Relaxed surfaces of HgSnSe4Cs2 (P42/mcm)

Miller indices refer to the conventional cell with roughly a = 6.1 Å, c = 14.7 Å. A slab's termination, or an adsorbate's site, needn't be the most stable one. Unless it was free, the lattice is the bulk crystal's, which may come from another functional.

A (102) slab (24 Cs, 12 Hg, 48 Se and 12 Sn atoms), relaxed in r2SCAN+rVV10:
96
Lattice="11.8249 0 0 0 19.0302 0 0 0 30.2775" pbc="T T F"
Se 4.37 6.685 8.306
Se 9.799 6.7 8.277
Se 2.026 16.215 8.277
Se 7.455 16.201 8.306
Cs 4.348 3.28 9.069
Cs 7.477 12.795 9.069
Cs 10.288 3.384 9.396
Cs 1.537 12.899 9.396
Hg 11.774 7.583 9.495
Hg 0.051 17.098 9.495
Se 1.741 9.115 10.337
Se 10.084 18.631 10.337
Sn 3.246 6.934 10.423
Se 7.5 9.299 10.428
Sn 8.579 16.449 10.423
Se 4.325 18.814 10.428
Sn 8.469 7.029 10.467
Sn 3.356 16.544 10.467
Se 7.253 4.805 10.639
Se 1.435 5.034 10.553
Se 4.571 14.32 10.639
Se 10.39 14.549 10.553
Cs 1.34 1.357 11.627
Cs 10.485 10.872 11.627
Cs 7.207 1.31 11.666
Cs 4.618 10.825 11.666
Se 10.218 7.261 12.387
Se 1.607 16.776 12.387
Se 4.375 7.304 12.67
Se 7.45 16.819 12.67
Hg 11.787 5.088 12.825
Hg 0.038 14.603 12.825
Hg 5.851 5.069 12.905
Hg 5.974 14.584 12.905
Se 4.254 2.921 13.012
Se 7.571 12.436 13.012
Se 10.221 2.883 13.055
Se 1.604 12.398 13.055
Cs 1.404 8.846 13.977
Cs 7.386 8.899 14.048
Cs 4.439 18.414 14.048
Cs 10.421 18.361 13.977
Se 1.486 5.366 15.031
Se 7.435 5.363 15.042
Se 4.39 14.878 15.042
Se 10.339 14.881 15.031
Sn 8.82 3.238 15.147
Sn 2.907 3.264 15.131
Sn 3.005 12.753 15.147
Sn 8.918 12.779 15.131
Se 1.522 1.139 15.235
Se 7.399 1.136 15.247
Se 4.426 10.651 15.247
Se 10.303 10.654 15.235
Cs 10.352 7.118 16.229
Cs 1.473 16.633 16.229
Cs 4.509 7.171 16.301
Cs 7.316 16.686 16.301
Se 4.309 3.619 17.222
Se 7.516 13.134 17.222
Se 10.166 3.581 17.265
Se 1.659 13.096 17.265
Hg 11.763 1.433 17.373
Hg 0.062 10.948 17.373
Hg 5.875 1.414 17.453
Hg 5.95 10.929 17.453
Se 1.538 8.713 17.607
Se 10.287 18.228 17.607
Se 7.519 8.756 17.891
Se 4.306 18.272 17.891
Cs 1.294 5.192 18.611
Cs 10.531 14.707 18.611
Cs 7.252 5.145 18.65
Cs 4.573 14.66 18.65
Se 1.341 1.697 19.639
Se 10.484 11.212 19.639
Se 7.347 1.469 19.725
Se 4.478 10.984 19.725
Se 10.238 6.718 19.849
Sn 9.269 8.988 19.811
Se 1.587 16.233 19.849
Sn 2.556 18.503 19.811
Se 4.171 6.902 19.94
Sn 2.667 9.083 19.854
Se 7.654 16.417 19.94
Sn 9.158 18.598 19.854
Hg 5.963 8.434 20.782
Hg 5.861 17.95 20.782
Cs 4.375 3.119 20.882
Cs 7.45 12.634 20.882
Cs 10.261 3.222 21.208
Cs 1.564 12.737 21.208
Se 1.542 9.332 21.971
Se 7.938 9.317 22
Se 3.887 18.832 22
Se 10.283 18.847 21.971

A (215) slab (24 Cs, 12 Hg, 48 Se and 12 Sn atoms), relaxed in r2SCAN+rVV10 with the first 36 atoms held:
96
Lattice="13.2207 0 0 0 19.9275 0 0 0 29.2398" pbc="T T F"
Se 0.693 8.999 12.629
Se 2.079 13.202 12.607
Se 1.951 3.28 12.654
Se 0.566 19.005 12.676
Sn 6.61 1.596 13.136
Hg 0 11.56 13.136
Cs 3.385 6.596 13.156
Cs 3.278 16.595 13.196
Se 5.981 4.031 13.501
Se 5.854 14.036 13.548
Se 4.723 19.925 13.713
Se 4.595 10.003 13.761
Hg 10.577 2.474 14.125
Cs 7.191 7.438 14.105
Sn 3.966 12.437 14.125
Cs 7.298 17.366 14.065
Se 9.884 5.034 14.633
Se 8.625 10.754 14.607
Se 10.011 14.956 14.585
Se 8.498 0.832 14.655
Sn 1.322 3.351 15.114
Cs 11.318 8.35 15.134
Hg 7.932 13.314 15.114
Cs 11.211 18.349 15.174
Se 0.693 5.785 15.479
Se 0.566 15.791 15.527
Se 12.655 1.751 15.691
Se 12.528 11.757 15.739
Cs 2.01 19.12 16.044
Hg 5.288 4.228 16.104
Cs 1.903 9.192 16.084
Sn 11.899 14.192 16.104
Se 3.21 2.586 16.633
Se 4.595 6.788 16.611
Se 3.337 12.508 16.586
Se 4.723 16.71 16.564
Se 12.604 9.003 8.729
Sn 4.397 18.015 8.698
Se 12.201 19.712 8.77
Cs 0.462 12.218 9.034
Cs 0.663 2.979 9.104
Hg 1.032 18.366 9.273
Se 3.367 10.104 9.444
Se 3.229 0.391 9.546
Se 2.406 16.3 9.522
Se 2.091 6.174 9.986
Cs 4.54 13.547 9.993
Cs 4.589 3.817 10.099
Sn 1.363 8.584 10.092
Se 7.336 11.645 10.533
Se 6.007 17.046 10.602
Se 7.26 1.525 10.671
Se 7.006 7.762 10.678
Hg 7.72 18.933 10.752
Cs 8.699 4.697 11.217
Hg 5.322 9.933 11.156
Cs 8.677 14.782 11.16
Se 9.253 8.301 11.299
Sn 11.819 19.859 11.283
Se 11.14 12.208 11.542
Se 11.247 2.357 11.552
Se 10.053 18.083 11.734
Cs 12.718 15.515 12.017
Hg 2.69 0.792 12.099
Cs 12.459 5.83 12.071
Sn 9.095 10.806 12.089
Hg 2.599 14.996 17.141
Cs 5.791 0.273 17.223
Sn 9.414 4.982 17.15
Cs 6.05 9.958 17.169
Se 8.456 17.633 17.506
Se 7.369 3.58 17.698
Se 7.262 13.431 17.687
Se 9.256 7.487 17.941
Cs 9.81 11.091 18.023
Sn 6.69 15.857 17.957
Cs 9.832 1.006 18.08
Hg 13.186 5.854 18.083
Hg 10.789 16.782 18.488
Se 11.503 8.026 18.561
Se 11.249 14.263 18.569
Se 12.501 18.67 18.638
Se 11.173 4.143 18.706
Sn 3.925 7.204 19.148
Cs 0.699 11.971 19.141
Cs 0.749 2.241 19.247
Se 3.198 9.614 19.254
Se 2.059 15.397 19.694
Se 2.882 19.416 19.718
Se 1.921 5.684 19.795
Hg 4.257 17.349 19.967
Cs 4.626 12.809 20.136
Cs 4.827 3.57 20.206
Se 5.905 6.785 20.511
Se 6.308 16.003 20.47
Sn 0.891 17.701 20.542

A (215) slab (36 Cs, 18 Hg, 72 Se and 18 Sn atoms), relaxed in r2SCAN+rVV10 with the first 32 atoms held:
144
Lattice="13.2207 0 0 0 19.9275 0 0 0 35.175" pbc="T T F"
Se 12.655 1.751 15.691
Se 12.528 11.757 15.739
Cs 2.01 19.12 16.044
Hg 5.288 4.228 16.104
Cs 1.903 9.192 16.084
Sn 11.899 14.192 16.104
Se 3.21 2.586 16.633
Se 4.595 6.788 16.611
Se 3.337 12.508 16.586
Se 4.723 16.71 16.563
Sn 9.254 5.105 17.093
Cs 6.029 10.104 17.113
Hg 2.644 15.069 17.093
Cs 5.923 0.176 17.153
Se 8.625 7.539 17.458
Se 8.498 17.545 17.505
Se 7.367 3.506 17.67
Se 7.24 13.512 17.718
Cs 9.942 0.947 18.022
Hg 0 5.982 18.082
Cs 9.835 10.946 18.062
Sn 6.61 15.946 18.082
Se 12.655 18.464 18.542
Se 11.142 4.341 18.612
Se 12.528 8.543 18.59
Se 11.269 14.262 18.564
Cs 0.634 1.93 19.131
Sn 3.966 6.859 19.071
Cs 0.741 11.859 19.091
Hg 10.577 16.823 19.071
Se 3.337 9.293 19.436
Se 3.21 19.299 19.484
Sn 4.352 18.018 8.654
Se 12.121 19.738 8.74
Cs 0.323 12.029 8.904
Se 12.493 8.763 8.986
Cs 0.637 2.958 9.151
Hg 0.964 18.393 9.261
Se 2.339 16.302 9.396
Se 3.313 10.104 9.462
Se 3.191 0.37 9.574
Cs 4.501 13.548 9.918
Cs 4.602 3.724 10.078
Se 2.217 6.139 10.061
Sn 1.404 8.511 10.164
Se 7.308 11.624 10.437
Se 5.998 16.993 10.515
Se 7.266 1.514 10.732
Se 6.895 7.712 10.795
Hg 7.645 18.912 10.781
Cs 8.685 14.752 11.146
Cs 8.678 4.692 11.204
Hg 5.303 9.947 11.162
Sn 11.713 19.878 11.249
Se 9.172 8.268 11.294
Se 11.161 12.128 11.517
Se 11.23 2.381 11.617
Se 9.995 18.072 11.744
Cs 12.439 5.852 11.993
Sn 9.061 10.795 12.012
Cs 12.702 15.451 12.007
Hg 2.647 0.792 12.142
Se 2.079 13.126 12.522
Se 0.497 18.969 12.544
Se 1.935 3.305 12.659
Se 0.806 8.915 12.723
Cs 3.313 16.631 12.955
Hg 0.041 11.407 13.125
Sn 6.602 1.602 13.199
Cs 3.491 6.636 13.221
Se 5.982 4.032 13.489
Se 5.828 14.043 13.474
Se 4.739 19.881 13.694
Se 4.645 10.039 13.788
Sn 3.948 12.445 14.115
Cs 7.286 17.251 14.147
Hg 10.562 2.524 14.228
Cs 7.175 7.451 14.258
Se 8.599 10.786 14.516
Se 10.024 14.934 14.548
Se 9.872 5.073 14.629
Se 8.513 0.803 14.664
Sn 1.315 3.369 15.115
Cs 11.281 8.402 15.061
Hg 7.879 13.33 15.087
Cs 11.233 18.309 15.177
Se 0.666 5.79 15.468
Se 0.582 15.77 15.48
Se 2.062 5.281 19.695
Se 1.978 15.261 19.707
Cs 4.632 2.742 19.998
Hg 7.986 7.721 20.088
Cs 4.584 12.649 20.114
Sn 1.329 17.682 20.06
Se 7.352 0.32 20.511
Se 5.992 15.978 20.546
Se 5.841 6.117 20.627
Se 7.266 10.265 20.659
Cs 8.69 13.599 20.917
Hg 5.302 18.526 20.947
Cs 8.579 3.799 21.028
Sn 11.917 8.606 21.06
Se 11.219 11.011 21.387
Se 11.126 1.17 21.481
Se 10.037 7.008 21.701
Se 9.883 17.019 21.686
Hg 2.604 9.643 22.05
Cs 12.374 14.415 21.954
Sn 9.263 19.448 21.976
Cs 12.552 4.42 22.22
Se 1.838 12.136 22.452
Se 0.709 17.745 22.517
Se 2.147 2.081 22.631
Se 0.565 7.924 22.653
Hg 13.217 0.331 23.033
Cs 3.163 5.6 23.168
Sn 6.804 10.256 23.163
Cs 3.426 15.198 23.182
Se 5.869 2.979 23.431
Se 4.635 18.67 23.558
Se 4.703 8.923 23.658
Sn 4.152 1.172 23.926
Se 6.693 12.783 23.881
Cs 7.18 6.298 24.029
Hg 10.562 11.103 24.013
Cs 7.186 16.359 23.971
Hg 8.22 2.138 24.394
Se 8.97 13.339 24.38
Se 8.598 19.537 24.443
Se 9.867 4.058 24.66
Se 8.557 9.426 24.738
Sn 1.24 12.54 25.011
Se 0.428 14.912 25.114
Cs 11.262 17.327 25.097
Cs 11.363 7.503 25.257
Se 12.674 0.753 25.601
Se 12.552 10.947 25.713
Se 0.305 4.749 25.779
Hg 1.68 2.658 25.914
Cs 2.007 18.092 26.024
Se 3.371 12.288 26.189
Cs 2.322 9.022 26.271
Se 3.744 1.313 26.435
Sn 11.513 3.033 26.522

A (001) slab (4 Cs, 2 Hg, 8 Se and 2 Sn atoms), relaxed in r2SCAN+rVV10:
16
Lattice="5.9125 0 0 0 5.9125 0 0 0 31.2904" pbc="T T F"
Cs 1.352 4.561 8.587
Se 1.515 1.577 10.337
Se 4.336 4.398 10.337
Hg 5.88 0.032 11.941
Sn 2.982 2.931 11.901
Se 4.357 1.556 13.529
Se 1.557 4.355 13.466
Cs 1.415 1.415 15.645
Cs 4.497 4.497 15.645
Se 4.355 1.557 17.825
Se 1.556 4.357 17.762
Hg 0.032 5.88 19.35
Sn 2.931 2.982 19.389
Se 1.577 1.515 20.953
Se 4.398 4.336 20.953
Cs 4.561 1.352 22.703

A (213) slab (20 Cs, 10 Hg, 40 Se and 10 Sn atoms), relaxed in r2SCAN+rVV10 with the first 32 atoms held:
80
Lattice="13.2207 0 0 -2.6441 16.8891 0 0 0 29.4791" pbc="T T F"
Se 4.595 4.047 12.915
Se 10.011 12.462 12.859
Cs 7.298 14.927 12.918
Sn 9.254 2.298 12.989
Cs 1.903 6.507 12.965
Hg 7.932 10.742 12.989
Se 7.367 0.608 13.175
Se -0.693 9.082 13.231
Se 8.625 4.579 13.914
Se 0.566 13.053 13.97
Hg 0 2.919 14.156
Cs 6.029 7.153 14.18
Se 3.337 9.613 14.23
Sn -1.322 11.363 14.156
Cs -2.01 15.623 14.227
Se 11.142 1.199 14.286
Se -0.693 5.289 15.249
Se 4.723 13.704 15.193
Sn 3.966 3.539 15.323
Cs 9.835 7.749 15.3
Hg 2.644 11.984 15.323
Cs 2.01 16.169 15.252
Se 2.079 1.85 15.509
Se 7.24 10.324 15.566
Se 3.337 5.82 16.248
Se 8.498 14.295 16.304
Hg 7.932 4.16 16.49
Cs 0.741 8.395 16.514
Sn 6.61 12.605 16.49
Se 5.854 2.441 16.62
Se 11.269 10.855 16.564
Cs 5.923 16.865 16.561
Se 8.99 7.057 8.072
Cs 6.933 9.869 8.838
Cs 2.385 5.587 8.921
Se 0.52 0.233 9.176
Se 10.989 10.788 9.251
Se 4.359 2.344 9.402
Sn 10.344 8.391 9.63
Se -0.46 7.427 9.68
Hg 11.979 1.688 10.225
Se 2.159 11.278 10.34
Cs -0.809 13.663 10.361
Se 9.644 2.547 10.481
Cs 7.029 5.325 10.459
Sn 2.308 1.449 10.557
Hg -0.022 9.882 10.683
Se 4.476 7.881 10.818
Se 0.754 3.28 11.533
Se 5.862 11.791 11.627
Cs 3.322 14.279 11.727
Se 8.75 8.374 11.795
Sn 3.909 10.116 11.783
Hg 5.352 1.745 11.919
Cs 11.228 5.557 11.983
Se 0.669 16.63 12.09
Se -0.669 15.162 17.389
Cs 4.637 9.345 17.496
Hg 10.512 13.158 17.56
Sn 11.956 4.787 17.696
Se 7.115 6.529 17.684
Cs 12.542 0.624 17.752
Se 10.003 3.111 17.852
Se 1.89 11.622 17.946
Se 11.388 7.021 18.661
Hg 2.666 5.02 18.796
Sn 0.337 13.454 18.922
Cs 8.836 9.578 19.02
Se 6.22 12.356 18.998
Cs 3.453 1.24 19.118
Se 0.485 3.625 19.139
Hg 3.886 13.215 19.254
Sn 5.521 6.512 19.849
Se 3.104 7.476 19.799
Se -1.715 12.559 20.077
Se 4.876 4.115 20.228
Se 2.124 14.669 20.303
Cs 8.931 5.034 20.642
Cs 0.259 9.315 20.559
Se 6.874 7.846 21.407

A (213) slab (32 Cs, 16 Hg, 64 Se and 16 Sn atoms), relaxed in r2SCAN+rVV10 with the first 28 atoms held:
128
Lattice="13.2207 0 0 -2.6441 16.8891 0 0 0 36.4822" pbc="T T F"
Hg 7.932 4.16 16.49
Cs 0.741 8.395 16.514
Sn 6.61 12.605 16.49
Se 5.854 2.441 16.62
Se 11.269 10.855 16.564
Cs 5.923 16.865 16.561
Se -0.566 14.946 17.527
Cs 12.586 0.521 17.587
Se 7.24 6.531 17.584
Cs 4.547 8.991 17.634
Sn 11.899 4.781 17.657
Hg 10.577 13.226 17.657
Se 10.011 3.091 17.844
Se 1.951 11.566 17.9
Se 11.269 7.062 18.582
Se 3.21 15.537 18.638
Hg 2.644 5.402 18.825
Cs 8.674 9.637 18.848
Sn 1.322 13.847 18.825
Cs 3.278 1.218 18.895
Se 5.981 12.097 18.899
Se 0.566 3.683 18.955
Cs 7.298 1.763 19.921
Se 1.951 7.773 19.918
Se 7.367 16.188 19.862
Sn 6.61 6.023 19.992
Cs -0.741 10.233 19.968
Hg 5.288 14.468 19.992
Se 9.093 6.891 8.087
Cs 6.945 9.683 8.764
Cs 2.344 5.474 8.891
Se 0.505 0.241 9.243
Se 11 10.703 9.246
Se 4.347 2.387 9.495
Sn 10.425 8.286 9.604
Se -0.399 7.359 9.816
Hg 11.953 1.672 10.341
Se 2.212 11.213 10.259
Cs -0.747 13.652 10.3
Cs 6.959 5.175 10.391
Se 9.582 2.479 10.499
Sn 2.3 1.445 10.62
Hg 0.01 9.897 10.677
Se 4.446 7.789 10.783
Se 5.967 11.635 11.546
Se 0.742 3.267 11.611
Se 8.786 8.225 11.738
Sn 3.955 10.06 11.735
Cs 3.376 14.164 11.751
Cs 11.132 5.398 11.977
Hg 5.315 1.759 12.068
Se 0.681 16.61 12.124
Hg 8.2 10.578 12.828
Se 10.092 12.493 12.82
Cs 7.372 14.656 12.795
Cs 1.764 6.633 12.905
Se 7.349 0.417 13.04
Sn 9.184 2.176 13.012
Se 4.413 4.074 12.961
Se -0.721 9.165 13.226
Se 8.398 4.415 13.866
Se 0.612 13.091 13.897
Cs 6.014 7.235 14.043
Se 11.23 1.111 14.06
Se 3.311 9.655 14.183
Sn -1.28 11.402 14.178
Cs -1.962 15.572 14.247
Hg 0.123 2.929 14.297
Se -0.732 5.26 15.235
Cs 9.819 7.768 15.236
Se 4.746 13.723 15.165
Hg 2.644 11.994 15.295
Cs 2.064 16.105 15.311
Sn 3.96 3.588 15.386
Se 7.27 10.363 15.508
Se 2.128 1.799 15.556
Se 3.294 5.856 16.261
Se 8.495 14.318 16.302
Se 4.726 4.31 20.181
Se 9.926 12.773 20.221
Se -2.128 16.829 20.926
Se 5.95 8.265 20.975
Sn 9.261 15.04 21.096
Cs 11.157 2.523 21.171
Hg 10.577 6.634 21.187
Cs 3.402 10.861 21.246
Se 0.732 13.369 21.247
Se 8.475 4.905 21.318
Cs 1.962 3.056 22.235
Hg -0.123 15.699 22.185
Sn 1.28 7.226 22.304
Se 9.909 8.973 22.3
Se 4.635 0.628 22.422
Cs 7.207 11.393 22.439
Se -0.612 5.537 22.585
Se 4.823 14.213 22.616
Se 0.721 9.464 23.257
Se 8.516 1.322 23.442
Se 8.807 14.555 23.521
Sn 4.037 16.452 23.47
Cs -1.764 11.995 23.577
Cs 5.849 3.972 23.687
Se 3.128 6.135 23.663
Hg 5.021 8.051 23.655
Se 12.54 2.018 24.358
Hg 7.905 16.87 24.414
Cs 2.089 13.23 24.505
Cs 9.844 4.464 24.731
Sn 9.266 8.569 24.747
Se 4.435 10.403 24.744
Se 7.254 6.993 24.936
Se -0.742 15.361 24.871
Se 8.774 10.839 25.699
Hg -0.01 8.731 25.805
Sn 0.344 0.294 25.862
Se 3.639 16.149 25.984
Hg 3.911 0.067 26.141
Cs 6.262 13.453 26.091
Cs 0.747 4.976 26.182
Se 11.009 7.415 26.223
Se 0.399 11.27 26.666
Sn 2.796 10.342 26.878
Se 8.873 16.241 26.988
Se 2.139 1.498 27.239
Se 2.221 7.926 27.236
Cs 10.877 13.154 27.591
Cs 6.276 8.945 27.718
Se 4.128 11.737 28.395

A (114) slab (16 Cs, 8 Hg, 32 Se and 8 Sn atoms), relaxed in r2SCAN+rVV10 with the first 26 atoms held:
64
Lattice="8.3615 0 0 0 22.4049 0 0 0 27.6215" pbc="T T F"
Se 4.181 7.008 12.14
Se 0 6.858 12.274
Sn 0 4.322 12.42
Hg 4.181 4.322 12.42
Cs 2.006 9.923 12.42
Cs 6.356 9.923 12.42
Sn 0 15.524 12.42
Hg 4.181 15.524 12.42
Se 0 12.988 12.565
Se 4.181 12.838 12.699
Se 1.99 16.575 13.598
Se 6.372 16.575 13.598
Cs 0 19.628 13.755
Cs 4.181 19.502 13.867
Se 2.191 0.15 14.023
Se 6.171 0.15 14.023
Se 0 3.888 14.923
Se 4.181 3.737 15.057
Hg 0 1.201 15.202
Sn 4.181 1.201 15.202
Cs 2.175 6.802 15.202
Cs 6.187 6.802 15.202
Hg 0 12.404 15.202
Sn 4.181 12.404 15.202
Se 4.181 9.867 15.347
Se 0 9.717 15.481
Cs 0.471 4.366 8.103
Se 5.828 6.169 8.382
Se 1.83 7.705 8.48
Se 7.135 9.944 9.044
Sn 4.176 18.608 9.159
Se 4.757 9.951 9.253
Sn 4.048 7.418 9.623
Cs 2.153 13.185 9.644
Cs 6.166 13.352 9.673
Hg 7.744 7.398 9.772
Se 0.024 15.991 9.939
Se 4.102 16.074 9.866
Hg 0.012 18.616 10.237
Se 2.237 19.871 10.635
Se 6.128 19.834 10.652
Cs 4.199 0.485 10.993
Cs 8.36 0.267 11.144
Se 2.002 3.379 11.13
Se 6.406 3.36 11.136
Se 2.178 13.346 16.492
Se 6.136 13.365 16.485
Cs 4.182 16.458 16.477
Cs 8.343 16.24 16.628
Se 1.944 19.259 16.986
Se 6.414 19.296 16.97
Hg 4.169 20.514 17.384
Se 4.157 0.734 17.682
Se 0.079 0.651 17.755
Hg 4.798 9.328 17.85
Cs 6.377 3.373 17.948
Cs 2.028 3.541 17.978
Sn 0.133 9.307 17.999
Se 7.786 6.775 18.369
Sn 0.005 20.522 18.462
Se 5.407 6.781 18.577
Se 2.351 9.02 19.141
Se 6.714 10.556 19.24
Cs 3.71 12.359 19.519

A (111) slab (12 Cs, 6 Hg, 24 Se and 6 Sn atoms), relaxed in r2SCAN+rVV10 with the first 16 atoms held:
48
Lattice="8.3615 0 0 4.1807 15.4854 0 0 0 29.4227" pbc="T T F"
Se 8.361 14.759 13.182
Se 2.191 6.989 13.279
Se 6.171 6.989 13.279
Se 4.181 14.705 13.375
Sn 4.181 8.51 13.705
Hg 8.361 8.51 13.705
Cs 8.361 4.379 14.63
Cs 6.356 12.099 14.711
Cs 10.367 12.099 14.711
Cs 4.181 4.334 14.793
Hg 4.181 0.203 15.718
Sn 8.361 0.203 15.718
Se 4.181 9.494 16.047
Se 1.99 1.724 16.144
Se 6.372 1.724 16.144
Se 8.361 9.439 16.241
Se 8.366 11.665 8.189
Se 6.367 8.104 9.07
Se 10.363 8.103 9.074
Se 4.187 0.498 9.297
Sn 8.365 9.684 9.609
Cs 4.183 5.207 9.866
Hg 4.186 9.043 10.091
Cs 6.256 13.262 10.449
Cs 10.474 13.261 10.45
Cs 8.363 5.668 10.706
Sn 4.184 1.261 11.605
Se 2.203 2.943 11.987
Se 6.165 2.942 11.99
Se 8.364 10.568 12.027
Se 4.182 10.587 12.235
Hg 8.366 1.559 12.27
Hg 4.176 7.154 17.153
Se 4.179 13.612 17.187
Se 1.977 5.77 17.436
Se 6.377 5.771 17.433
Se 8.359 13.63 17.396
Sn 8.358 7.452 17.817
Cs 4.179 3.045 18.716
Cs 6.249 10.937 18.973
Cs 10.467 10.936 18.974
Hg 4.176 15.156 19.332
Cs 8.359 3.506 19.557
Sn 8.358 14.515 19.814
Se 8.355 8.215 20.126
Se 2.179 0.61 20.349
Se 6.175 0.609 20.352
Se 8.357 12.534 21.234

A (111) slab (20 Cs, 10 Hg, 40 Se and 10 Sn atoms), relaxed in r2SCAN+rVV10 with the first 16 atoms held:
80
Lattice="8.3615 0 0 4.1807 15.4854 0 0 0 37.4737" pbc="T T F"
Se 4.181 13.631 17.207
Se 1.99 5.861 17.304
Se 6.372 5.861 17.304
Se 8.361 13.576 17.401
Hg 4.181 7.381 17.73
Sn 8.361 7.381 17.73
Cs 4.181 3.251 18.656
Cs 6.187 10.971 18.737
Cs 10.536 10.971 18.737
Cs 8.361 3.205 18.818
Hg 4.181 14.56 19.743
Sn 8.361 14.56 19.743
Se 8.361 8.365 20.073
Se 2.191 0.595 20.17
Se 6.171 0.595 20.17
Se 4.181 8.311 20.266
Se 8.364 11.779 8.192
Se 6.361 8.207 9.01
Se 10.378 8.21 9.013
Se 4.192 0.512 9.319
Sn 8.368 9.759 9.555
Cs 4.187 5.401 10.081
Hg 4.191 9.161 10.062
Cs 6.24 13.326 10.465
Cs 10.495 13.322 10.462
Cs 8.367 5.698 10.568
Sn 4.189 1.338 11.604
Se 2.178 2.98 11.977
Se 6.199 2.979 11.981
Se 8.366 10.626 11.992
Se 4.185 10.625 12.248
Hg 8.371 1.557 12.339
Se 2.217 7.002 13.155
Se 6.146 7.002 13.154
Se 8.365 14.838 13.198
Se 4.182 14.693 13.41
Hg 8.362 8.56 13.621
Sn 4.182 8.515 13.693
Cs 8.363 4.564 14.63
Cs 4.183 4.36 14.712
Cs 6.392 12.095 14.678
Cs 10.335 12.095 14.678
Hg 4.184 0.198 15.725
Sn 8.363 0.22 15.775
Se 4.183 9.484 16.039
Se 1.983 1.766 16.1
Se 6.383 1.767 16.101
Se 8.362 9.409 16.216
Se 8.361 12.533 21.258
Se 2.198 4.689 21.373
Se 6.159 4.688 21.372
Se 4.178 12.457 21.434
Sn 4.179 6.236 21.698
Hg 8.358 6.258 21.749
Cs 4.179 1.892 22.844
Cs 8.359 2.096 22.762
Cs 6.388 9.847 22.796
Cs 10.331 9.846 22.795
Sn 4.18 13.426 23.78
Hg 8.361 13.381 23.853
Se 4.18 7.248 24.064
Se 8.358 7.103 24.276
Se 6.145 14.939 24.319
Se 10.577 14.939 24.32
Hg 4.171 4.898 25.135
Se 4.177 11.316 25.226
Se 2.003 3.475 25.497
Se 6.343 3.476 25.492
Se 8.357 11.315 25.482
Sn 8.353 5.118 25.869
Cs 4.175 0.757 26.906
Cs 6.228 8.619 27.011
Cs 10.483 8.615 27.009
Cs 8.355 1.055 27.393
Hg 4.171 12.78 27.411
Sn 8.355 12.182 27.919
Se 8.35 5.944 28.154
Se 6.345 13.732 28.461
Se 10.362 13.734 28.464
Se 8.359 10.163 29.282

A (214) slab (20 Cs, 10 Hg, 40 Se and 10 Sn atoms), relaxed in r2SCAN+rVV10 with the first 30 atoms held:
80
Lattice="13.2207 0 0 5.2883 18.2807 0 0 0 27.1633" pbc="T T F"
Se 11.142 2.92 11.774
Cs 9.835 9.546 11.942
Se 7.24 12.134 11.877
Cs 0.634 0.467 12.029
Se 8.498 16.166 12.103
Se 12.528 7.099 12.207
Sn 3.966 5.374 12.503
Sn 6.61 14.514 12.503
Se 11.269 12.788 12.8
Se 2.079 3.721 12.904
Cs 4.654 1.139 12.977
Se 3.337 7.754 13.129
Cs 13.962 10.342 13.064
Se 12.655 16.968 13.233
Hg 7.932 6.138 13.582
Hg 10.577 15.279 13.582
Se 5.854 4.449 13.93
Se 15.172 13.663 14.034
Cs 4.547 11.076 14.099
Cs 8.567 1.997 14.186
Se 16.43 17.696 14.259
Se 7.24 8.629 14.363
Sn 11.899 6.903 14.66
Sn 14.543 16.044 14.66
Se 5.981 14.318 14.957
Cs 12.586 2.669 15.134
Se 10.011 5.251 15.061
Cs 8.674 11.871 15.221
Se 11.269 9.284 15.286
Se 2.079 0.217 15.39
Cs 10.234 7.684 8.386
Se 7.421 10.131 8.468
Hg 9.082 11.905 8.631
Cs 7.413 16.094 8.646
Se 1.323 2.133 8.663
Se 10.414 13.969 8.673
Se 14.051 4.392 8.894
Se 3.441 1.386 9.519
Sn 5.756 12.288 9.549
Se 12.239 10.529 9.569
Cs 14.964 8.027 9.749
Se 13.987 14.47 9.847
Hg 5.537 3.298 9.937
Sn 9.547 3.952 9.946
Cs 11.371 17.106 9.894
Se 4.406 5.56 10.003
Sn 12.082 12.896 10.37
Se 7.619 2.027 10.477
Se 3.585 11.165 10.558
Cs 15.382 17.723 10.819
Se 4.791 15.313 10.935
Se 8.567 6.157 11.032
Cs 6.016 8.503 11.101
Hg 13.149 4.601 11.382
Hg 15.901 13.537 11.436
Hg 2.608 7.88 15.728
Hg 5.359 16.816 15.782
Cs 12.492 12.914 16.062
Se 9.942 15.26 16.131
Se 13.718 6.104 16.228
Cs 3.127 3.694 16.344
Se 14.923 10.252 16.606
Se 5.602 1.11 16.686
Sn 6.426 8.522 16.794
Se 14.103 15.857 17.16
Sn 8.962 17.466 17.218
Hg 12.972 18.119 17.226
Cs 7.138 4.312 17.269
Se 4.522 6.947 17.316
Cs 16.766 13.39 17.414
Se 9.779 1.75 17.644
Sn 12.753 9.129 17.615
Se 6.27 10.888 17.595
Se 17.679 17.025 18.269
Se 11.898 1.004 18.5
Cs 11.096 5.323 18.517
Se 8.095 7.448 18.491
Hg 9.427 9.512 18.533
Se 11.088 11.286 18.696
Cs 8.275 13.733 18.777
